Relaxed structures from a DFT study of an adlayer of Cp on Si-terminated Mo3Si(110)

They can include metastable forms and reference structures, such as a clean host or a free molecule. Learned potentials proposed many of the starting structures, and made any amorphous part.

A slab (C45H45Mo72Si36), relaxed in rev-vdW-DF2 with the first 48 atoms held:
198
Lattice="14.6733 0 0 -4.8911 13.8341 0 0 0 25" pbc="T T F"
Si 7.337 0 6
Si 3.261 1.153 6
Si -0.815 2.306 6
Si 9.782 3.459 6
Si 5.706 4.611 6
Si 1.63 5.764 6
Si -2.446 6.917 6
Si 8.152 8.07 6
Si 4.076 9.223 6
Si 0 10.376 6
Si -4.076 11.528 6
Si 6.522 12.681 6
Mo 0.815 0.288 6.865
Mo 9.782 0.865 6.865
Mo 7.337 2.594 6.865
Mo 1.63 3.17 6.865
Mo -0.815 4.9 6.865
Mo 8.152 5.476 6.865
Mo 5.706 7.205 6.865
Mo 0 7.782 6.865
Mo -2.446 9.511 6.865
Mo 6.521 10.087 6.865
Mo 4.076 11.817 6.865
Mo -1.63 12.393 6.865
Mo 5.299 0.576 7.729
Mo 12.635 0.576 7.729
Mo 4.484 2.882 7.729
Mo 11.82 2.882 7.729
Mo 3.668 5.188 7.729
Mo 11.005 5.188 7.729
Mo 2.853 7.493 7.729
Mo 10.19 7.493 7.729
Mo 2.038 9.799 7.729
Mo 9.375 9.799 7.729
Mo 1.223 12.105 7.729
Mo 8.559 12.105 7.729
Mo 8.152 0.288 8.594
Mo 2.446 0.865 8.594
Mo 0 2.594 8.594
Mo 8.967 3.17 8.594
Mo 6.522 4.9 8.594
Mo 0.815 5.476 8.594
Mo -1.63 7.205 8.594
Mo 7.337 7.782 8.594
Mo 4.891 9.511 8.594
Mo -0.815 10.087 8.594
Mo -3.261 11.817 8.594
Mo 5.706 12.393 8.594
Si 10.604 1.152 9.422
Si 6.518 2.306 9.418
Si 2.434 3.442 9.444
Si -1.622 4.614 9.44
Si 8.962 5.766 9.426
Si 4.886 6.913 9.449
Si -3.244 9.236 9.432
Si 7.342 10.378 9.427
Si 3.255 11.54 9.446
Si -0.84 12.689 9.438
Si -4.885 13.829 9.445
Si 0.817 8.071 9.471
Mo 12.982 1.986 10.332
Mo 10.66 3.777 10.31
Mo 4.813 4.28 10.284
Mo 2.525 6.073 10.331
Mo 11.342 6.611 10.33
Mo 9.06 8.401 10.277
Mo 3.195 8.897 10.332
Mo 0.875 10.697 10.338
Mo 9.717 11.211 10.34
Mo 7.399 12.982 10.325
Mo 1.512 13.548 10.317
Mo 4.176 1.477 10.393
Mo 8.577 1.754 11.117
Mo 7.729 4.02 11.142
Mo 6.932 6.348 11.121
Mo -1.25 8.636 11.142
Mo 6.136 8.658 11.118
Mo 5.311 10.957 11.121
Mo 4.509 13.252 11.121
Mo 1.193 1.732 11.15
Mo 0.397 4.042 11.152
Mo -0.42 6.344 11.165
Mo -2.045 10.95 11.167
Mo -2.875 13.242 11.162
Mo 11.313 1.43 11.985
Mo 12.286 4.325 11.992
Mo 9.67 6.013 11.971
Mo 8.06 10.657 12.027
Mo 2.527 11.226 12.048
Mo 8.982 13.553 12.023
Mo 3.13 3.735 12.092
Mo 4.233 6.675 12.126
Mo 1.549 8.335 12.111
Mo 10.656 8.949 12.053
Mo -0.133 12.826 12.174
Mo 5.892 2.064 12.253
Si 5.619 4.584 12.632
Si 8.222 8.107 12.649
Si 2.481 13.788 12.58
Si 3.217 1.165 12.698
Si 13.83 2.314 12.829
Si 9.798 3.487 12.82
Si 1.67 5.805 12.766
Si 12.2 6.887 12.824
Si 4.124 9.237 12.773
Si -0.003 10.336 12.817
Si 10.512 11.526 12.854
Si 6.51 12.757 12.864
H 2.298 3.028 13.989
H 0.571 7.656 14.206
C 6.436 0.608 14.297
C 5.396 1.679 14.333
H 3.874 11.509 14.428
C 4.027 1 14.452
H 0.369 4.691 14.457
H -1.447 9.303 14.502
C 0.83 13.149 14.466
C -0.545 13.366 14.451
H 13.92 0.721 14.65
C 2.452 3.969 14.552
C 4.323 7.373 14.599
C 1.402 4.997 14.66
H 11.375 5.735 14.748
H 3.32 6.962 14.666
C 0.644 8.616 14.733
C 4.624 8.831 14.695
C -0.418 9.636 14.691
C 5.967 12.367 14.733
H -1.286 12.61 14.696
C 13.895 1.823 14.772
C 9.569 3.701 14.783
C 11.951 6.673 14.809
C -3.893 11.422 14.819
H 6.547 11.43 14.797
H 1.326 12.241 14.8
H 7.338 0.794 14.894
H 11.651 2.096 14.933
H 8.957 5.889 14.927
C 5.486 6.671 14.904
H 10.223 8.14 14.869
H -2.962 10.831 14.882
H 5.619 2.513 15.002
H 10.638 3.835 15.035
H 5.556 5.593 15.02
C 4.528 12.14 15.031
C 6.017 8.877 15.11
C 8.757 4.859 15.222
C 6.53 7.604 15.204
H -3.11 13.529 15.232
H 3.426 1.332 15.317
C 11.153 7.811 15.328
H 3.936 9.477 15.252
H 6.57 9.781 15.347
H 9.267 9.766 15.263
H 9.36 1.534 15.418
C 12.625 2.325 15.355
C 8.975 2.548 15.491
H 7.537 7.346 15.526
C 9.636 10.758 15.502
C -3.814 12.744 15.494
C 3.327 4.128 15.62
H 1.301 2.007 15.677
C 0.251 2.275 15.731
H -0.882 5.745 15.742
H 4.221 3.54 15.815
C -1.613 6.546 15.77
C 1.513 8.941 15.762
C -0.158 10.492 15.838
C 6.407 13.276 15.825
C 1.69 5.693 15.904
H 7.424 13.636 15.941
C 7.792 4.421 16.082
H 2.395 8.382 16.059
C 7.928 2.986 16.247
H -0.8 11.301 16.179
C 4.187 12.825 16.159
H 1.082 6.485 16.328
C -2.914 8.307 16.447
C 1.017 10.095 16.439
C 9.886 12.828 16.444
C 12.898 3.049 16.478
C 2.848 5.18 16.452
C 9.129 11.591 16.451
H 7.062 5.04 16.604
H 3.2 12.843 16.625
C -0.344 3.001 16.722
C -1.739 7.51 16.73
C 5.361 13.526 16.657
H 7.298 2.37 16.892
H 11.419 9.161 17.033
H 12.169 3.564 17.105
H 8.281 11.382 17.103
H 9.689 13.692 17.079
H 1.487 10.564 17.304
H 3.332 5.529 17.364
H 10.276 0.327 17.543
H 0.165 3.464 17.567
H -1.071 7.666 17.578

A slab (C50H50Mo72Si36), relaxed in rev-vdW-DF2 with the first 48 atoms held:
208
Lattice="14.6733 0 0 -4.8911 13.8341 0 0 0 25" pbc="T T F"
Si 7.337 0 6
Si 3.261 1.153 6
Si -0.815 2.306 6
Si 9.782 3.459 6
Si 5.706 4.611 6
Si 1.63 5.764 6
Si -2.446 6.917 6
Si 8.152 8.07 6
Si 4.076 9.223 6
Si 0 10.376 6
Si -4.076 11.528 6
Si 6.522 12.681 6
Mo 0.815 0.288 6.865
Mo 9.782 0.865 6.865
Mo 7.337 2.594 6.865
Mo 1.63 3.17 6.865
Mo -0.815 4.9 6.865
Mo 8.152 5.476 6.865
Mo 5.706 7.205 6.865
Mo 0 7.782 6.865
Mo -2.446 9.511 6.865
Mo 6.521 10.087 6.865
Mo 4.076 11.817 6.865
Mo -1.63 12.393 6.865
Mo 5.299 0.576 7.729
Mo 12.635 0.576 7.729
Mo 4.484 2.882 7.729
Mo 11.82 2.882 7.729
Mo 3.668 5.188 7.729
Mo 11.005 5.188 7.729
Mo 2.853 7.493 7.729
Mo 10.19 7.493 7.729
Mo 2.038 9.799 7.729
Mo 9.375 9.799 7.729
Mo 1.223 12.105 7.729
Mo 8.559 12.105 7.729
Mo 8.152 0.288 8.594
Mo 2.446 0.865 8.594
Mo 0 2.594 8.594
Mo 8.967 3.17 8.594
Mo 6.522 4.9 8.594
Mo 0.815 5.476 8.594
Mo -1.63 7.205 8.594
Mo 7.337 7.782 8.594
Mo 4.891 9.511 8.594
Mo -0.815 10.087 8.594
Mo -3.261 11.817 8.594
Mo 5.706 12.393 8.594
Si 10.602 1.153 9.437
Si 6.538 2.306 9.437
Si 2.45 3.474 9.432
Si -1.602 4.631 9.43
Si 8.995 5.766 9.421
Si 4.884 6.917 9.428
Si 0.809 8.067 9.404
Si -3.248 9.226 9.416
Si 7.336 10.375 9.444
Si 3.268 11.513 9.415
Si 0.001 0.02 9.452
Si -0.809 12.672 9.468
Mo 4.135 1.471 10.312
Mo 10.711 3.77 10.296
Mo 4.81 4.307 10.328
Mo 9.062 8.363 10.269
Mo 0.916 10.668 10.328
Mo 9.699 11.237 10.344
Mo 7.386 13.016 10.316
Mo 1.586 13.499 10.344
Mo 12.964 1.988 10.351
Mo 2.514 6.097 10.37
Mo 11.326 6.591 10.381
Mo 3.151 8.87 10.369
Mo 8.613 1.712 11.134
Mo 7.837 4.025 11.101
Mo 0.451 4.074 11.118
Mo 6.956 6.323 11.143
Mo -0.398 6.38 11.138
Mo 6.104 8.61 11.123
Mo -1.248 8.668 11.102
Mo 5.27 10.925 11.111
Mo 1.262 1.756 11.159
Mo -2.102 10.992 11.155
Mo 4.496 13.246 11.172
Mo -2.881 13.287 11.169
Mo 5.816 2.001 11.962
Mo 12.34 4.378 12.041
Mo 10.673 9.007 12.012
Mo 8.027 10.605 12.015
Mo 3.214 3.757 12.125
Mo 2.607 11.381 12.135
Mo -0.076 12.985 12.052
Mo 8.966 13.58 12.085
Mo 11.359 1.347 12.234
Mo 4.266 6.548 12.16
Mo 1.41 8.315 12.168
Mo 9.574 5.98 12.258
Si 8.231 8.148 12.6
Si -0.063 10.455 12.602
Si -0.743 2.44 12.688
Si 9.932 3.455 12.651
Si 5.897 4.5 12.685
Si 4.075 9.128 12.68
Si 3.368 1.223 12.831
Si 1.518 5.784 12.84
Si -2.404 6.966 12.755
Si 6.477 12.523 12.793
Si 7.397 0.069 12.878
Si 10.506 11.574 12.862
H 8.18 5.79 13.982
C 12.884 0.808 14.053
C 4.26 5.008 14.072
H 3.386 4.318 14.234
H 6.032 9.809 14.162
H 8.31 13.558 14.158
H 1.302 3.066 14.321
C 1.847 8.745 14.25
C 0.877 9.903 14.286
C 3.261 9.317 14.416
C 3.051 10.788 14.403
C 1.71 11.126 14.412
H -1.808 12.219 14.426
C 4.17 6.41 14.46
H 10.682 0.658 14.598
C 11.596 1.258 14.559
C 13.873 1.81 14.569
H 7.647 2.766 14.564
C 5.587 4.498 14.617
H 0.077 5.425 14.647
C 9.118 6.001 14.552
H 3.854 11.481 14.614
C 3.153 0.65 14.708
H 3.225 6.888 14.683
C -2.422 6.993 14.694
H 9.112 11.208 14.716
H 1.285 12.078 14.704
C 7.477 0.508 14.827
H 2.061 0.763 14.833
H 0.206 1.448 14.787
C 1.177 5.284 14.769
H 11.167 7.224 14.84
C 10.187 11.434 14.842
C 6.278 12.005 14.777
H 5.233 12.362 14.847
H 6.371 0.475 14.939
H 1.572 7.938 14.919
C 6.437 10.522 14.876
C -1.325 13.067 14.907
H 5.626 3.483 15.023
H 0.055 9.789 15.007
C 1.44 3.847 15.062
H 12.043 4.773 15.105
H 8.802 8.198 15.06
H 10.859 9.287 15.108
C 7.882 1.897 15.176
H 9.539 3.889 15.185
C 5.36 6.72 15.224
H -1.643 9.045 15.239
H 3.83 8.954 15.285
C 6.149 5.612 15.367
C 12.486 5.715 15.412
C 9.082 7.201 15.396
C 11.843 2.294 15.53
C 9.481 4.934 15.474
C -1.649 7.986 15.47
C 10.875 10.301 15.496
C 13.171 2.603 15.567
C 3.942 1.392 15.714
H 5.566 7.694 15.668
H -4.728 13.548 15.678
H 3.931 2.47 15.828
C -4.292 12.561 15.788
H 7.064 5.55 15.953
C 7.14 10.213 16.011
C 6.979 12.492 15.994
C -0.445 13.012 15.957
C 3.156 13.535 15.95
H 11.065 2.748 16.136
C 1.573 5.943 16.051
H 2.987 12.478 16.119
H -1.02 3.359 16.178
H 1.452 6.992 16.294
H 7.418 9.212 16.339
H 7.016 13.526 16.321
C 4.694 0.514 16.443
C 8.547 1.894 16.366
C 1.849 3.698 16.355
H -0.029 12.105 16.397
C -1.463 5.968 16.539
C -1.135 7.378 16.577
C 9.707 5.452 16.726
C 9.463 6.871 16.677
C -3.238 10.726 16.665
C 7.457 11.43 16.709
C 8.656 0.532 16.84
H 2.065 2.757 16.858
H 8.906 2.77 16.902
C -3.56 12.129 16.851
C 1.94 5.003 16.965
H 5.396 0.773 17.236
H -1.169 5.246 17.302
H -0.585 7.869 17.381
H -2.665 10.112 17.36
H 9.581 7.565 17.51
H 10.042 4.904 17.608
H 8.002 11.493 17.649
H -3.263 12.732 17.71
H 9.124 0.226 17.776
H 2.228 5.199 17.997

A slab (C50H50Mo72Si36), relaxed in rev-vdW-DF2 with the first 48 atoms held:
208
Lattice="14.6733 0 0 -4.8911 13.8341 0 0 0 25" pbc="T T F"
Si 7.337 0 6
Si 3.261 1.153 6
Si -0.815 2.306 6
Si 9.782 3.459 6
Si 5.706 4.611 6
Si 1.63 5.764 6
Si -2.446 6.917 6
Si 8.152 8.07 6
Si 4.076 9.223 6
Si 0 10.376 6
Si -4.076 11.528 6
Si 6.522 12.681 6
Mo 0.815 0.288 6.865
Mo 9.782 0.865 6.865
Mo 7.337 2.594 6.865
Mo 1.63 3.17 6.865
Mo -0.815 4.9 6.865
Mo 8.152 5.476 6.865
Mo 5.706 7.205 6.865
Mo 0 7.782 6.865
Mo -2.446 9.511 6.865
Mo 6.521 10.087 6.865
Mo 4.076 11.817 6.865
Mo -1.63 12.393 6.865
Mo 5.299 0.576 7.729
Mo 12.635 0.576 7.729
Mo 4.484 2.882 7.729
Mo 11.82 2.882 7.729
Mo 3.668 5.188 7.729
Mo 11.005 5.188 7.729
Mo 2.853 7.493 7.729
Mo 10.19 7.493 7.729
Mo 2.038 9.799 7.729
Mo 9.375 9.799 7.729
Mo 1.223 12.105 7.729
Mo 8.559 12.105 7.729
Mo 8.152 0.288 8.594
Mo 2.446 0.865 8.594
Mo 0 2.594 8.594
Mo 8.967 3.17 8.594
Mo 6.522 4.9 8.594
Mo 0.815 5.476 8.594
Mo -1.63 7.205 8.594
Mo 7.337 7.782 8.594
Mo 4.891 9.511 8.594
Mo -0.815 10.087 8.594
Mo -3.261 11.817 8.594
Mo 5.706 12.393 8.594
Si -0.004 0.013 9.439
Si 10.593 1.156 9.445
Si 6.537 2.311 9.445
Si 2.449 3.471 9.428
Si -1.612 4.629 9.431
Si 8.987 5.754 9.443
Si 4.877 6.92 9.44
Si 0.796 8.075 9.412
Si -3.242 9.224 9.421
Si 7.353 10.378 9.428
Si 3.255 11.53 9.415
Si -0.809 12.662 9.459
Mo 4.145 1.455 10.308
Mo 10.694 3.77 10.306
Mo 4.817 4.313 10.316
Mo 2.518 6.117 10.348
Mo 9.068 8.363 10.274
Mo 3.155 8.913 10.303
Mo 9.693 11.237 10.348
Mo 7.386 13.021 10.312
Mo 1.588 13.499 10.336
Mo 12.95 1.987 10.354
Mo 11.33 6.589 10.392
Mo 0.922 10.679 10.377
Mo 1.231 1.733 11.136
Mo 8.587 1.73 11.143
Mo 0.431 4.067 11.102
Mo -0.384 6.371 11.135
Mo 6.122 8.627 11.105
Mo -1.238 8.663 11.121
Mo 5.289 10.946 11.064
Mo -2.1 10.985 11.147
Mo 7.774 4.04 11.169
Mo 6.941 6.327 11.161
Mo -2.887 13.281 11.158
Mo 4.477 13.253 11.172
Mo 5.787 2.04 11.987
Mo 3.174 3.695 11.998
Mo 12.338 4.38 12.048
Mo 10.682 9.001 12.017
Mo 8.016 10.598 12.03
Mo -0.076 13.005 12.024
Mo 4.244 6.665 12.14
Mo 1.478 8.254 12.148
Mo 8.97 13.583 12.088
Mo 11.361 1.358 12.248
Mo 2.593 11.302 12.209
Mo 9.585 5.974 12.269
Si 8.242 8.137 12.605
Si 4.042 9.203 12.575
Si -0.738 2.447 12.698
Si 9.916 3.455 12.664
Si -0.112 10.422 12.654
Si 3.352 1.199 12.808
Si 5.686 4.553 12.78
Si 1.613 5.738 12.811
Si -2.385 6.97 12.772
Si 6.455 12.542 12.754
Si 7.379 0.054 12.857
Si 10.526 11.582 12.853
H 6.275 9.682 14.015
C 12.933 0.81 14.056
H 8.202 5.832 14.061
H 8.35 13.549 14.132
H 3.533 6.208 14.286
C 3.016 10.018 14.316
C 1.929 11.017 14.308
C 2.364 8.686 14.426
C 0.982 8.836 14.373
C 0.596 10.277 14.406
H -1.678 12.175 14.397
H 1.628 3.038 14.496
H 10.73 0.658 14.584
C 11.651 1.25 14.578
C 13.923 1.807 14.585
H 0.151 5.27 14.575
C 9.182 5.976 14.572
C 4.6 6.202 14.551
H 0.263 8.047 14.592
H 5.098 12.02 14.585
C 3.138 0.606 14.671
H 6.985 2.642 14.706
C 1.256 5.272 14.725
C -2.346 6.937 14.71
C 6.602 10.439 14.725
H 9.179 11.165 14.726
C 6.188 11.871 14.678
C 7.476 0.422 14.798
H 2.043 0.634 14.806
H 0.271 1.47 14.767
C 5.3 4.914 14.77
H 2.879 7.824 14.826
C 10.246 11.436 14.832
H 4.682 4.025 14.942
H 11.231 7.137 14.86
H 3.914 10.227 14.915
H 2.034 11.89 14.942
C -1.231 13.056 14.855
H 6.437 0.071 14.969
H 12.144 4.694 14.983
C 1.706 3.912 15.139
H 9.075 8.184 15.085
H 11.023 9.322 15.052
C 7.523 1.844 15.217
H 9.458 3.831 15.185
H -0.052 10.558 15.248
C 5.241 7.166 15.332
C 12.554 5.625 15.365
C 9.292 7.17 15.415
H 4.984 8.221 15.4
H -1.627 8.972 15.429
C 9.519 4.879 15.47
C 10.989 10.328 15.464
C 11.898 2.262 15.571
C 13.229 2.57 15.606
C -1.663 7.902 15.601
C 3.895 1.401 15.656
H 3.83 2.476 15.747
C 6.329 5.204 15.745
H -4.763 13.524 15.701
C -4.274 12.559 15.789
C 3.466 13.575 15.788
C 1.559 6.103 15.919
C 7.312 10.216 15.881
C 6.731 12.424 15.933
H 3.645 12.505 15.852
C -0.327 13.071 15.89
H 1.297 7.144 16.038
C 6.291 6.552 16.06
H 11.118 2.709 16.184
H -0.953 3.308 16.231
H 7.013 4.476 16.17
H 7.742 9.267 16.194
C 8.29 1.961 16.339
H 0.184 12.21 16.318
H 6.587 13.437 16.288
C 4.72 0.585 16.373
C 2.147 3.959 16.433
C -1.485 5.828 16.557
C -3.134 10.761 16.635
C 7.391 11.441 16.623
C 8.808 0.655 16.691
C 9.85 5.373 16.709
C 9.715 6.805 16.675
C -1.22 7.238 16.709
H 6.958 7.055 16.754
C -3.516 12.145 16.841
H 8.475 2.872 16.905
C 2.063 5.315 16.91
H 2.481 3.117 17.035
H 5.424 0.897 17.144
H -1.232 5.074 17.302
H -2.531 10.165 17.32
H 9.939 7.484 17.498
H 9.437 0.442 17.555
H 10.188 4.796 17.571
H -0.738 7.693 17.576
H 7.9 11.566 17.578
H -3.241 12.747 17.708
H 2.333 5.646 17.913

A slab (C50H50Mo72Si36), relaxed in rev-vdW-DF2 with the first 48 atoms held:
208
Lattice="14.6733 0 0 -4.8911 13.8341 0 0 0 25" pbc="T T F"
Si 7.337 0 6
Si 3.261 1.153 6
Si -0.815 2.306 6
Si 9.782 3.459 6
Si 5.706 4.611 6
Si 1.63 5.764 6
Si -2.446 6.917 6
Si 8.152 8.07 6
Si 4.076 9.223 6
Si 0 10.376 6
Si -4.076 11.528 6
Si 6.522 12.681 6
Mo 0.815 0.288 6.865
Mo 9.782 0.865 6.865
Mo 7.337 2.594 6.865
Mo 1.63 3.17 6.865
Mo -0.815 4.9 6.865
Mo 8.152 5.476 6.865
Mo 5.706 7.205 6.865
Mo 0 7.782 6.865
Mo -2.446 9.511 6.865
Mo 6.521 10.087 6.865
Mo 4.076 11.817 6.865
Mo -1.63 12.393 6.865
Mo 5.299 0.576 7.729
Mo 12.635 0.576 7.729
Mo 4.484 2.882 7.729
Mo 11.82 2.882 7.729
Mo 3.668 5.188 7.729
Mo 11.005 5.188 7.729
Mo 2.853 7.493 7.729
Mo 10.19 7.493 7.729
Mo 2.038 9.799 7.729
Mo 9.375 9.799 7.729
Mo 1.223 12.105 7.729
Mo 8.559 12.105 7.729
Mo 8.152 0.288 8.594
Mo 2.446 0.865 8.594
Mo 0 2.594 8.594
Mo 8.967 3.17 8.594
Mo 6.522 4.9 8.594
Mo 0.815 5.476 8.594
Mo -1.63 7.205 8.594
Mo 7.337 7.782 8.594
Mo 4.891 9.511 8.594
Mo -0.815 10.087 8.594
Mo -3.261 11.817 8.594
Mo 5.706 12.393 8.594
Si -0.003 0.013 9.442
Si 10.598 1.157 9.44
Si 6.54 2.307 9.441
Si 2.455 3.464 9.427
Si -1.609 4.632 9.435
Si 8.987 5.753 9.44
Si 4.888 6.92 9.43
Si 0.802 8.073 9.391
Si -3.242 9.223 9.424
Si 7.34 10.38 9.443
Si 3.262 11.521 9.417
Si -0.806 12.661 9.462
Mo 4.143 1.444 10.309
Mo 10.697 3.774 10.308
Mo 4.823 4.301 10.319
Mo 2.51 6.104 10.317
Mo 9.066 8.363 10.275
Mo 3.162 8.896 10.333
Mo 9.698 11.235 10.346
Mo 7.388 13.02 10.316
Mo 1.591 13.501 10.347
Mo 12.954 1.99 10.352
Mo 11.323 6.589 10.387
Mo 0.914 10.675 10.358
Mo 1.233 1.73 11.139
Mo 8.604 1.733 11.136
Mo 0.441 4.068 11.111
Mo -0.376 6.364 11.142
Mo 6.122 8.628 11.116
Mo -1.227 8.661 11.107
Mo 5.274 10.931 11.114
Mo 7.779 4.04 11.174
Mo 6.958 6.322 11.151
Mo -2.091 10.982 11.152
Mo -2.884 13.278 11.164
Mo 4.495 13.26 11.168
Mo 5.796 2.03 11.973
Mo 3.164 3.675 12.003
Mo 10.679 9.001 12.014
Mo 8.031 10.606 12.028
Mo -0.074 12.986 12.039
Mo 12.348 4.38 12.052
Mo 4.251 6.611 12.06
Mo 1.416 8.274 12.105
Mo 2.618 11.381 12.141
Mo 8.976 13.58 12.088
Mo 11.365 1.364 12.242
Mo 9.585 5.99 12.285
Si 8.225 8.144 12.609
Si -0.739 2.441 12.694
Si 9.923 3.465 12.668
Si 4.04 9.123 12.656
Si -0.08 10.434 12.666
Si 3.368 1.197 12.824
Si 5.681 4.526 12.777
Si 1.726 5.778 12.804
Si -2.389 6.966 12.753
Si 6.476 12.547 12.778
Si 7.408 0.078 12.864
Si 10.522 11.574 12.857
C 12.921 0.807 14.047
H 8.211 5.836 14.123
H 6.071 9.85 14.106
H 8.336 13.547 14.132
H 3.782 6.634 14.153
C 1.683 8.787 14.209
H 1.32 3.073 14.355
C 3.147 9.223 14.391
C 0.817 10.045 14.358
C 3.078 10.706 14.438
H -1.862 12.227 14.399
C 4.784 6.308 14.511
C 1.78 11.174 14.451
H 10.719 0.678 14.594
C 11.643 1.264 14.569
C 13.924 1.787 14.578
H 7.503 2.779 14.554
C 9.193 6.047 14.602
H 3.957 11.303 14.646
C 3.214 0.652 14.707
C 5.143 4.888 14.716
C 1.543 5.299 14.716
H 0.451 5.54 14.735
C -2.301 6.951 14.682
H 9.198 11.122 14.737
C 7.535 0.517 14.798
H 0.262 1.416 14.759
H 4.318 4.167 14.783
C 6.483 10.551 14.829
C 10.265 11.398 14.836
C 6.292 12.029 14.764
H 1.464 12.162 14.754
H 5.244 12.379 14.819
H 2.14 0.808 14.916
H 11.3 7.165 14.908
H 1.34 7.982 14.857
C -1.324 13.044 14.873
H 6.439 0.413 14.962
C 1.665 3.849 15.029
H 12.256 4.713 15.039
H 11.058 9.285 15.043
C 7.839 1.929 15.147
H 8.975 8.261 15.075
H 9.636 3.945 15.24
H 3.681 8.764 15.237
H -1.499 8.999 15.192
H 0.093 10.016 15.188
C -1.96 5.657 15.321
C 5.594 7.072 15.338
C 9.263 7.267 15.412
C -1.476 7.938 15.406
H 5.609 8.157 15.403
C 9.627 4.996 15.511
C 11.02 10.288 15.458
C 11.907 2.27 15.565
C 13.242 2.556 15.603
C 4.088 1.337 15.689
H -4.737 13.484 15.714
H 4.169 2.412 15.802
C 6.135 4.895 15.779
C -4.254 12.516 15.801
C 2.152 5.949 15.906
C 7.211 10.235 15.948
C -0.429 12.928 15.905
C 3.317 13.58 15.888
H 3.245 12.51 16.045
C 6.991 12.508 15.98
C 6.399 6.201 16.131
H 2.253 7.017 16.068
H 11.138 2.721 16.186
H -0.933 3.281 16.238
H 6.598 4.008 16.206
C 8.535 1.969 16.32
C 2.148 3.698 16.3
H 7.521 9.236 16.252
H -0.06 11.994 16.328
H 7.006 13.535 16.33
C 4.796 0.408 16.398
C -1.102 5.891 16.359
C -0.808 7.308 16.413
C -3.107 10.713 16.633
C 9.985 5.539 16.721
C 9.762 6.96 16.659
C 7.506 11.442 16.667
C 8.772 0.615 16.771
H 2.27 2.757 16.833
C 2.466 4.997 16.835
H 8.836 2.866 16.858
H 7.129 6.523 16.87
C -3.497 12.095 16.851
H -0.688 5.157 17.05
H 5.527 0.62 17.179
H -0.161 7.781 17.154
H -2.498 10.113 17.309
H 9.98 7.674 17.454
H 10.394 5.005 17.58
H 8.062 11.498 17.602
H 9.294 0.34 17.688
H -3.222 12.692 17.721
H 2.883 5.188 17.824
